Relaxed structures from a DFT study of Sc on Ru's site at the intrinsic stacking fault on (111) in Ru (Fm-3m)

They can include metastable forms, forms that only their symmetry keeps from distorting, and reference structures, such as a clean host or a free molecule. Many lattices were held, and may come from another functional. Learned potentials proposed many of the starting structures, and made any amorphous part.

A periodic cell with the fault and a point defect at one site (131 Ru and 1 Sc atoms), relaxed in r2SCAN:
132
Lattice="8.0307 -4.6366 0 0 9.2731 0 0 0 23.9451" pbc="T T T"
Ru 4.016 -2.319 0.042
Ru 6.691 -2.318 0.045
Ru 0 0 0.044
Ru 2.677 0 0.044
Ru 5.355 0 0.042
Ru 1.338 2.318 0.044
Ru 4.017 2.319 0.045
Ru 6.692 2.317 0.042
Ru -0.001 4.637 0.042
Ru 2.677 4.637 0.042
Ru 5.353 4.637 0.042
Ru 1.338 6.953 0.045
Ru 5.356 -3.092 2.226
Ru 1.338 -0.773 2.222
Ru 4.012 -0.771 2.221
Ru 6.694 -0.774 2.226
Ru 0 1.545 2.222
Ru 2.677 1.545 2.222
Ru 5.352 1.545 2.226
Ru 1.338 3.86 2.221
Ru 4.014 3.862 2.226
Ru 6.695 3.865 2.221
Ru 0.001 6.184 2.226
Ru 2.676 6.184 2.226
Ru 5.349 -1.542 4.411
Ru 8.028 -1.542 4.403
Ru 1.338 0.773 4.412
Ru 4.019 0.773 4.403
Ru 6.692 0.773 4.426
Ru 2.679 3.094 4.403
Ru 5.359 3.094 4.411
Ru 8.029 3.087 4.403
Ru 1.338 5.403 4.411
Ru 4.015 5.409 4.426
Ru 6.688 5.41 4.403
Ru 2.679 7.724 4.403
Ru 6.688 -2.316 6.588
Ru 0.007 0.004 6.583
Ru 2.67 0.004 6.583
Ru 5.358 0.003 6.579
Ru 8.027 0.002 6.579
Ru 1.338 2.31 6.583
Ru 4.02 2.321 6.588
Ru 6.693 2.314 6.579
Ru 2.681 4.639 6.579
Ru 5.35 4.639 6.579
Ru 1.338 6.95 6.588
Ru 4.015 6.95 6.579
Ru 7.97 -3.056 8.711
Ru 2.737 1.58 8.711
Ru 1.338 8.431 8.711
Ru 5.36 -3.075 8.795
Ru 3.998 -0.763 8.816
Ru 6.682 -0.786 8.795
Ru 5.347 1.561 8.795
Ru 1.338 3.844 8.816
Ru 4.026 3.85 8.795
Ru 6.71 3.874 8.816
Ru 0.017 6.18 8.795
Ru 2.66 6.18 8.795
Sc 1.338 0.773 10.901
Ru 5.355 -1.546 10.97
Ru 8.017 -1.513 10.966
Ru 4.05 0.768 10.966
Ru 6.692 0.773 10.964
Ru 2.691 3.123 10.966
Ru 5.352 3.09 10.97
Ru 8.009 3.063 10.966
Ru 1.338 5.411 10.97
Ru 4.015 5.409 10.964
Ru 6.657 5.405 10.966
Ru 2.698 7.7 10.966
Ru 5.351 -3.087 13.083
Ru 8.016 -3.083 13.123
Ru 4.005 -0.767 13.072
Ru 6.687 -0.772 13.083
Ru 5.357 1.55 13.083
Ru 2.691 1.554 13.123
Ru 1.338 3.852 13.072
Ru 4.021 3.864 13.083
Ru 6.702 3.87 13.072
Ru 0.002 6.177 13.083
Ru 2.675 6.177 13.083
Ru 1.338 8.484 13.123
Ru 5.357 -1.547 15.236
Ru 1.338 0.773 15.205
Ru 6.692 0.773 15.243
Ru 5.351 3.089 15.236
Ru 1.338 5.413 15.236
Ru 4.015 5.409 15.243
Ru 6.682 -3.854 15.26
Ru 8.017 -1.541 15.26
Ru 4.026 0.783 15.26
Ru 2.691 3.095 15.26
Ru 0.003 7.713 15.26
Ru 2.674 7.713 15.26
Ru 4.013 -2.316 17.45
Ru 6.697 -2.321 17.445
Ru 5.35 0.001 17.45
Ru 4.01 2.315 17.445
Ru 6.695 2.321 17.45
Ru 0.001 4.633 17.45
Ru 2.676 4.633 17.45
Ru 5.357 4.637 17.45
Ru 1.338 6.961 17.445
Ru 2.681 -0.002 17.456
Ru 1.338 2.323 17.456
Ru 8.027 4.634 17.456
Ru 1.338 -0.77 19.621
Ru 4.016 -0.773 19.617
Ru 6.692 -0.771 19.623
Ru 0.002 1.544 19.621
Ru 2.675 1.544 19.621
Ru 5.355 1.545 19.623
Ru 8.03 1.545 19.623
Ru 1.338 3.864 19.617
Ru 4.016 3.865 19.623
Ru 6.692 3.864 19.617
Ru 2.678 6.181 19.623
Ru 5.352 6.182 19.623
Ru 6.693 -3.863 21.807
Ru 2.676 -1.545 21.807
Ru 5.354 -1.545 21.809
Ru 1.338 0.773 21.804
Ru 4.015 0.773 21.807
Ru 6.692 0.773 21.805
Ru 0 3.09 21.807
Ru 2.677 3.09 21.807
Ru 5.354 3.091 21.809
Ru 1.338 5.409 21.809
Ru 4.015 5.409 21.805
Ru 0.001 7.728 21.807

A periodic cell with the fault and a point defect at one site (131 Ru and 1 Sc atoms), relaxed in r2SCAN:
132
Lattice="8.0307 -4.6366 0 0 9.2731 0 0 0 23.9451" pbc="T T T"
Ru 4.015 -2.317 0.04
Ru 6.693 -2.319 0.04
Ru 0.003 0.001 0.034
Ru 2.677 0 0.037
Ru 5.351 0.001 0.034
Ru 1.338 2.318 0.037
Ru 4.015 2.318 0.037
Ru 6.691 2.318 0.04
Ru 0.001 4.636 0.04
Ru 2.677 4.634 0.034
Ru 5.353 4.636 0.04
Ru 1.339 6.956 0.04
Ru 5.354 -3.091 2.239
Ru 8.027 -3.093 2.211
Ru 4.019 -0.775 2.211
Ru 6.688 -0.77 2.223
Ru 2.677 1.546 2.219
Ru 5.357 1.544 2.211
Ru 1.338 3.868 2.211
Ru 4.016 3.868 2.211
Ru 6.697 3.866 2.223
Ru 0 6.182 2.239
Ru 2.677 6.177 2.223
Ru 1.335 8.498 2.211
Ru 6.689 -3.858 4.406
Ru 5.351 -1.551 4.406
Ru 8.018 -1.538 4.409
Ru 1.343 0.776 4.405
Ru 4.01 0.776 4.405
Ru 6.696 0.778 4.406
Ru 2.677 3.085 4.405
Ru 5.367 3.099 4.409
Ru 1.332 5.409 4.406
Ru 4.022 5.409 4.406
Ru 0.003 7.722 4.406
Ru 2.677 7.712 4.409
Ru 2.677 -0.057 6.506
Ru 1.289 2.347 6.506
Ru 4.065 2.347 6.506
Ru 6.705 -2.305 6.587
Ru 0.032 0.018 6.622
Ru 5.322 0.018 6.622
Ru 8.026 -0.017 6.587
Ru 6.68 2.331 6.587
Ru 2.677 4.6 6.622
Ru 5.359 4.619 6.587
Ru 1.356 6.959 6.587
Ru 3.998 6.959 6.587
Sc 2.677 1.546 8.726
Ru 5.354 -3.091 8.803
Ru 7.957 -3.103 8.802
Ru 4.063 -0.831 8.802
Ru 6.69 -0.771 8.808
Ru 5.428 1.534 8.802
Ru 1.312 3.934 8.802
Ru 4.042 3.934 8.802
Ru 6.695 3.865 8.808
Ru 0 6.182 8.803
Ru 2.677 6.179 8.808
Ru 1.291 8.442 8.802
Ru 2.677 -1.529 10.959
Ru 5.356 -1.546 10.978
Ru 1.328 0.767 11.012
Ru 4.025 0.767 11.012
Ru 6.694 0.771 10.978
Ru 0.015 3.083 10.959
Ru 2.677 3.103 11.012
Ru 5.339 3.083 10.959
Ru 8.029 3.09 10.978
Ru 1.339 5.411 10.978
Ru 4.015 5.411 10.978
Ru 6.691 5.408 10.978
Ru 5.354 -3.091 13.085
Ru 8.025 -3.088 13.092
Ru 4.016 -0.779 13.092
Ru 6.696 -0.775 13.074
Ru 2.677 1.546 13.083
Ru 5.36 1.548 13.092
Ru 1.333 3.868 13.092
Ru 4.021 3.868 13.092
Ru 6.689 3.862 13.074
Ru 0 6.182 13.085
Ru 2.677 6.186 13.074
Ru 1.338 8.494 13.092
Ru 2.677 -1.54 15.228
Ru 5.355 -1.541 15.249
Ru 1.33 0.768 15.243
Ru 4.023 0.768 15.243
Ru 6.689 0.77 15.249
Ru 0.005 3.088 15.228
Ru 2.677 3.1 15.243
Ru 5.349 3.088 15.228
Ru 8.03 3.096 15.249
Ru 1.343 5.408 15.249
Ru 4.011 5.408 15.249
Ru 6.696 5.406 15.249
Ru 4.018 -2.319 17.449
Ru 6.691 -2.32 17.449
Ru 2.677 0.003 17.448
Ru 5.356 -0.001 17.447
Ru 1.341 2.317 17.448
Ru 4.012 2.317 17.448
Ru 6.694 2.317 17.449
Ru 0.001 4.639 17.449
Ru 2.677 4.639 17.447
Ru 5.353 4.639 17.449
Ru 8.029 4.635 17.447
Ru 1.336 6.954 17.449
Ru 5.354 -3.091 19.61
Ru 1.34 -0.773 19.618
Ru 4.014 -0.773 19.618
Ru 6.693 -0.773 19.619
Ru 0.001 1.547 19.618
Ru 2.677 1.546 19.61
Ru 5.353 1.547 19.618
Ru 1.338 3.862 19.618
Ru 4.016 3.862 19.618
Ru 6.691 3.863 19.619
Ru 0 6.182 19.61
Ru 2.677 6.183 19.619
Ru 6.692 -3.863 21.802
Ru 5.353 -1.546 21.802
Ru 8.029 -1.544 21.805
Ru 1.338 0.772 21.803
Ru 4.016 0.772 21.803
Ru 6.693 0.774 21.802
Ru 2.677 3.092 21.803
Ru 5.356 3.092 21.805
Ru 1.337 5.409 21.802
Ru 4.016 5.409 21.802
Ru 0.001 7.727 21.802
Ru 2.677 7.725 21.805

A periodic cell with the fault and a point defect at one site (131 Ru and 1 Sc atoms), relaxed in r2SCAN:
132
Lattice="8.0307 -4.6366 0 0 9.2731 0 0 0 23.9451" pbc="T T T"
Ru 4.01 -2.315 0.037
Ru 6.692 -2.315 0.026
Ru 0 0 0.031
Ru 2.68 -0.002 0.026
Ru 1.338 2.322 0.026
Ru 4.02 2.321 0.037
Ru 6.689 2.316 0.026
Ru 0 4.631 0.037
Ru 5.351 4.635 0.026
Ru 1.342 6.953 0.026
Ru 5.354 0 0.052
Ru 2.677 4.637 0.052
Ru 5.346 -3.086 2.223
Ru 1.331 -0.769 2.219
Ru 4.021 -0.768 2.213
Ru 6.685 -0.77 2.213
Ru 0 1.537 2.219
Ru 5.355 1.538 2.213
Ru 2.685 1.55 2.223
Ru 1.346 3.867 2.213
Ru 4.009 3.869 2.213
Ru 6.7 3.868 2.219
Ru 0 6.173 2.223
Ru 2.676 6.174 2.213
Ru 6.646 -3.837 4.336
Ru 1.384 0.799 4.336
Ru 0 7.675 4.336
Ru 5.347 -1.561 4.411
Ru 2.646 -1.528 4.447
Ru 4.005 0.786 4.411
Ru 6.709 0.775 4.411
Ru 0 3.055 4.447
Ru 2.683 3.076 4.411
Ru 5.385 3.109 4.447
Ru 1.322 5.411 4.411
Ru 4.025 5.423 4.411
Ru 4.016 -2.319 6.591
Ru 6.652 -2.253 6.598
Sc 0 0 6.595
Ru 2.754 0.002 6.598
Ru 5.354 0 6.587
Ru 4.014 2.318 6.591
Ru 6.655 2.251 6.598
Ru 1.378 2.384 6.598
Ru 0 4.638 6.591
Ru 2.677 4.637 6.587
Ru 5.277 4.638 6.598
Ru 1.375 6.887 6.598
Ru 5.383 -3.108 8.789
Ru 3.995 -0.786 8.809
Ru 6.713 -0.784 8.809
Ru 2.648 1.529 8.789
Ru 5.353 1.569 8.809
Ru 1.317 3.853 8.809
Ru 4.036 3.851 8.809
Ru 0 6.215 8.789
Ru 2.678 6.206 8.809
Ru 1.386 -0.8 8.874
Ru 0 1.6 8.874
Ru 6.645 3.836 8.874
Ru 6.689 -3.862 10.979
Ru 2.683 -1.549 10.977
Ru 5.355 -1.547 10.973
Ru 1.342 0.775 10.979
Ru 4.014 0.773 10.973
Ru 6.693 0.774 10.973
Ru 0 3.099 10.977
Ru 2.676 3.089 10.973
Ru 5.347 3.087 10.977
Ru 1.337 5.411 10.973
Ru 4.017 5.409 10.973
Ru 0 7.723 10.979
Ru 5.354 -3.091 13.075
Ru 1.338 -0.772 13.086
Ru 4.017 -0.772 13.078
Ru 6.691 -0.771 13.078
Ru 0 1.545 13.086
Ru 2.676 1.545 13.075
Ru 5.353 1.543 13.078
Ru 1.34 3.865 13.078
Ru 4.013 3.864 13.078
Ru 6.693 3.864 13.086
Ru 0 6.183 13.075
Ru 2.677 6.18 13.078
Ru 6.693 -3.864 15.244
Ru 2.678 -1.546 15.233
Ru 5.35 -1.544 15.242
Ru 1.338 0.772 15.244
Ru 4.019 0.775 15.242
Ru 6.693 0.769 15.242
Ru 0 3.092 15.233
Ru 2.681 3.093 15.242
Ru 5.353 3.09 15.233
Ru 1.338 5.405 15.242
Ru 4.012 5.412 15.242
Ru 0 7.728 15.244
Ru 4.018 -2.32 17.441
Ru 6.692 -2.319 17.443
Ru 0 0 17.439
Ru 2.676 0 17.443
Ru 5.354 0 17.44
Ru 1.338 2.317 17.443
Ru 4.013 2.317 17.441
Ru 6.693 2.319 17.443
Ru 0 4.639 17.441
Ru 2.677 4.637 17.44
Ru 5.355 4.637 17.443
Ru 1.338 6.955 17.443
Ru 5.352 -3.09 19.611
Ru 1.34 -0.773 19.613
Ru 4.016 -0.772 19.612
Ru 6.691 -0.773 19.612
Ru 0 1.547 19.613
Ru 2.679 1.547 19.611
Ru 5.354 1.545 19.612
Ru 1.339 3.864 19.612
Ru 4.015 3.865 19.612
Ru 6.691 3.863 19.613
Ru 0 6.179 19.611
Ru 2.677 6.181 19.612
Ru 6.693 -3.864 21.797
Ru 2.676 -1.545 21.798
Ru 5.355 -1.547 21.799
Ru 1.338 0.773 21.797
Ru 4.014 0.772 21.799
Ru 6.693 0.775 21.799
Ru 0 3.09 21.798
Ru 2.676 3.09 21.799
Ru 5.355 3.091 21.798
Ru 1.338 5.411 21.799
Ru 4.017 5.409 21.799
Ru 0 7.728 21.797

A periodic cell with the fault and a point defect at one site (131 Ru and 1 Sc atoms), relaxed in r2SCAN:
132
Lattice="8.0307 -4.6366 0 0 9.2731 0 0 0 23.9451" pbc="T T T"
Ru 6.703 -2.307 0.035
Ru 8.026 -0.015 0.035
Ru 6.681 2.33 0.035
Ru 5.358 4.621 0.035
Ru 1.354 6.959 0.035
Ru 4 6.959 0.035
Ru 0.032 0.018 0.068
Ru 5.322 0.018 0.068
Ru 2.677 4.6 0.068
Ru 5.354 -3.091 2.229
Ru 7.951 -3.09 2.229
Ru 4.054 -0.842 2.229
Ru 6.693 -0.773 2.229
Sc 2.677 1.546 2.227
Ru 5.433 1.546 2.229
Ru 1.298 3.932 2.229
Ru 4.056 3.932 2.229
Ru 6.691 3.863 2.229
Ru 0 6.182 2.229
Ru 2.677 6.183 2.229
Ru 1.299 8.431 2.229
Ru 2.677 -1.51 4.399
Ru 5.357 -1.528 4.43
Ru 6.679 0.762 4.43
Ru 0.031 3.073 4.399
Ru 5.323 3.073 4.399
Ru 8.028 3.108 4.43
Ru 1.355 5.403 4.43
Ru 3.999 5.403 4.43
Ru 6.706 5.398 4.43
Ru 1.294 0.747 4.499
Ru 4.059 0.747 4.499
Ru 2.677 3.142 4.499
Ru 4.02 -2.321 6.608
Ru 6.687 -2.321 6.608
Ru 2.677 0.007 6.607
Ru 5.364 -0.006 6.6
Ru 1.345 2.315 6.607
Ru 4.009 2.315 6.607
Ru 6.697 2.315 6.608
Ru 0 4.642 6.608
Ru 2.677 4.648 6.6
Ru 5.354 4.642 6.608
Ru 8.021 4.631 6.6
Ru 1.333 6.952 6.608
Ru 5.354 -3.091 8.793
Ru 8.028 -3.089 8.818
Ru 4.015 -0.776 8.818
Ru 6.696 -0.775 8.81
Ru 2.677 1.546 8.814
Ru 5.357 1.547 8.818
Ru 1.336 3.865 8.818
Ru 4.018 3.865 8.818
Ru 6.689 3.862 8.81
Ru 0 6.182 8.793
Ru 2.677 6.186 8.81
Ru 1.338 8.497 8.818
Ru 6.691 -3.864 10.969
Ru 2.677 -1.545 10.971
Ru 5.355 -1.546 10.969
Ru 1.338 0.773 10.971
Ru 4.016 0.773 10.971
Ru 6.693 0.772 10.969
Ru 0 3.091 10.971
Ru 2.677 3.091 10.971
Ru 5.354 3.091 10.971
Ru 1.338 5.41 10.969
Ru 4.016 5.41 10.969
Ru -0.001 7.727 10.969
Ru 5.354 -3.091 13.07
Ru 1.338 -0.772 13.074
Ru 4.016 -0.772 13.074
Ru 6.692 -0.773 13.073
Ru 0 1.545 13.074
Ru 2.677 1.546 13.075
Ru 5.354 1.545 13.074
Ru 1.339 3.864 13.074
Ru 4.015 3.864 13.074
Ru 6.693 3.864 13.073
Ru 0 6.182 13.07
Ru 2.677 6.182 13.073
Ru 6.692 -3.862 15.231
Ru 5.353 -1.547 15.231
Ru 8.027 -1.544 15.232
Ru 1.337 0.772 15.232
Ru 4.017 0.772 15.232
Ru 6.693 0.774 15.231
Ru 2.677 3.092 15.232
Ru 5.357 3.093 15.232
Ru 1.337 5.409 15.231
Ru 4.017 5.409 15.231
Ru 0.001 7.727 15.231
Ru 2.677 7.724 15.232
Ru 4.015 -2.317 17.434
Ru 6.693 -2.318 17.434
Ru 0 0 17.432
Ru 2.677 0.001 17.434
Ru 5.353 0 17.432
Ru 1.339 2.318 17.434
Ru 4.015 2.318 17.434
Ru 6.691 2.318 17.434
Ru 0.001 4.636 17.434
Ru 2.677 4.636 17.432
Ru 5.353 4.636 17.434
Ru 1.339 6.956 17.434
Ru 5.354 -3.091 19.622
Ru 8.027 -3.093 19.596
Ru 4.019 -0.775 19.596
Ru 6.688 -0.77 19.606
Ru 2.677 1.546 19.601
Ru 5.357 1.544 19.596
Ru 1.339 3.868 19.596
Ru 4.015 3.868 19.596
Ru 6.697 3.866 19.606
Ru 0 6.182 19.622
Ru 2.677 6.177 19.606
Ru 1.335 8.498 19.596
Ru 6.685 -3.859 21.788
Ru 5.353 -1.554 21.788
Ru 8.022 -1.541 21.798
Ru 1.346 0.777 21.792
Ru 4.008 0.777 21.792
Ru 6.699 0.777 21.788
Ru 2.677 3.083 21.792
Ru 5.362 3.096 21.798
Ru 1.331 5.413 21.788
Ru 4.023 5.413 21.788
Ru 0.001 7.719 21.788
Ru 2.677 7.718 21.798
Ru 2.677 -0.053 23.906
Ru 1.293 2.345 23.906
Ru 4.061 2.345 23.906

A periodic cell with the fault and a point defect at one site (131 Ru and 1 Sc atoms), relaxed in r2SCAN:
132
Lattice="8.0307 -4.6366 0 0 9.2731 0 0 0 23.9451" pbc="T T T"
Ru 4.015 -2.318 0.044
Ru 6.654 -2.252 0.044
Sc 0 0 0.044
Ru 2.753 0 0.044
Ru 5.354 0 0.044
Ru 4.015 2.318 0.044
Ru 6.654 2.252 0.044
Ru 1.377 2.385 0.044
Ru 0 4.637 0.044
Ru 2.677 4.637 0.044
Ru 5.277 4.637 0.044
Ru 1.377 6.889 0.044
Ru 5.385 -3.109 2.206
Ru 4.003 -0.786 2.237
Ru 6.71 -0.777 2.237
Ru 2.645 1.527 2.206
Ru 5.348 1.563 2.237
Ru 1.32 3.86 2.237
Ru 4.028 3.85 2.237
Ru 0 6.218 2.206
Ru 2.682 6.2 2.237
Ru 1.387 -0.801 2.309
Ru 0 1.602 2.309
Ru 6.644 3.836 2.309
Ru 6.701 -3.869 4.43
Ru 2.683 -1.549 4.426
Ru 5.355 -1.537 4.432
Ru 1.33 0.768 4.43
Ru 4.022 0.768 4.432
Ru 6.684 0.77 4.432
Ru 0 3.098 4.426
Ru 2.676 3.099 4.432
Ru 5.347 3.087 4.426
Ru 1.346 5.406 4.432
Ru 4.009 5.404 4.432
Ru 0 7.738 4.43
Ru 4.02 -2.321 6.598
Ru 6.689 -2.316 6.609
Ru 0 0 6.603
Ru 2.68 0.002 6.609
Ru 5.354 0 6.582
Ru 1.342 2.32 6.609
Ru 4.011 2.316 6.598
Ru 6.692 2.314 6.609
Ru 0 4.642 6.598
Ru 2.677 4.637 6.582
Ru 5.35 4.638 6.609
Ru 1.339 6.951 6.609
Ru 5.357 -3.093 8.807
Ru 1.339 -0.773 8.805
Ru 4.013 -0.772 8.804
Ru 6.693 -0.775 8.804
Ru 0 1.546 8.805
Ru 2.674 1.544 8.807
Ru 5.355 1.547 8.804
Ru 1.338 3.862 8.804
Ru 4.018 3.864 8.804
Ru 6.692 3.864 8.805
Ru 0 6.185 8.807
Ru 2.675 6.184 8.804
Ru 6.692 -3.863 10.965
Ru 2.678 -1.546 10.962
Ru 5.354 -1.545 10.965
Ru 1.339 0.773 10.965
Ru 4.016 0.772 10.965
Ru 6.691 0.773 10.965
Ru 0 3.092 10.962
Ru 2.676 3.092 10.965
Ru 5.353 3.091 10.962
Ru 1.339 5.409 10.965
Ru 4.015 5.408 10.965
Ru 0 7.727 10.965
Ru 5.353 -3.091 13.072
Ru 1.339 -0.773 13.069
Ru 4.016 -0.772 13.069
Ru 6.691 -0.773 13.069
Ru 0 1.546 13.069
Ru 2.678 1.546 13.072
Ru 5.354 1.545 13.069
Ru 1.339 3.864 13.069
Ru 4.015 3.865 13.069
Ru 6.692 3.863 13.069
Ru 0 6.181 13.072
Ru 2.676 6.181 13.069
Ru 6.692 -3.864 15.228
Ru 2.674 -1.544 15.227
Ru 5.355 -1.547 15.229
Ru 1.339 0.773 15.228
Ru 4.013 0.772 15.229
Ru 6.693 0.775 15.229
Ru 0 3.088 15.227
Ru 2.675 3.089 15.229
Ru 5.357 3.093 15.227
Ru 1.338 5.412 15.229
Ru 4.018 5.409 15.229
Ru 0 7.727 15.228
Ru 4.011 -2.316 17.436
Ru 6.692 -2.314 17.425
Ru 0 0 17.431
Ru 2.68 -0.002 17.425
Ru 1.339 2.322 17.425
Ru 4.02 2.321 17.436
Ru 6.689 2.316 17.425
Ru 0 4.632 17.436
Ru 5.35 4.635 17.425
Ru 1.342 6.953 17.425
Ru 5.354 0 17.451
Ru 2.677 4.637 17.451
Ru 5.347 -3.087 19.608
Ru 1.33 -0.768 19.604
Ru 4.022 -0.768 19.601
Ru 6.684 -0.77 19.601
Ru 0 1.535 19.604
Ru 2.683 1.549 19.608
Ru 5.355 1.537 19.601
Ru 1.346 3.867 19.601
Ru 4.009 3.869 19.601
Ru 6.701 3.869 19.604
Ru 0 6.175 19.608
Ru 2.676 6.174 19.601
Ru 6.644 -3.836 21.725
Ru 1.387 0.801 21.725
Ru 0 7.671 21.725
Ru 5.348 -1.563 21.797
Ru 2.645 -1.527 21.827
Ru 4.003 0.786 21.797
Ru 6.71 0.777 21.797
Ru 0 3.055 21.827
Ru 2.682 3.073 21.797
Ru 5.385 3.109 21.827
Ru 1.32 5.413 21.797
Ru 4.028 5.423 21.797
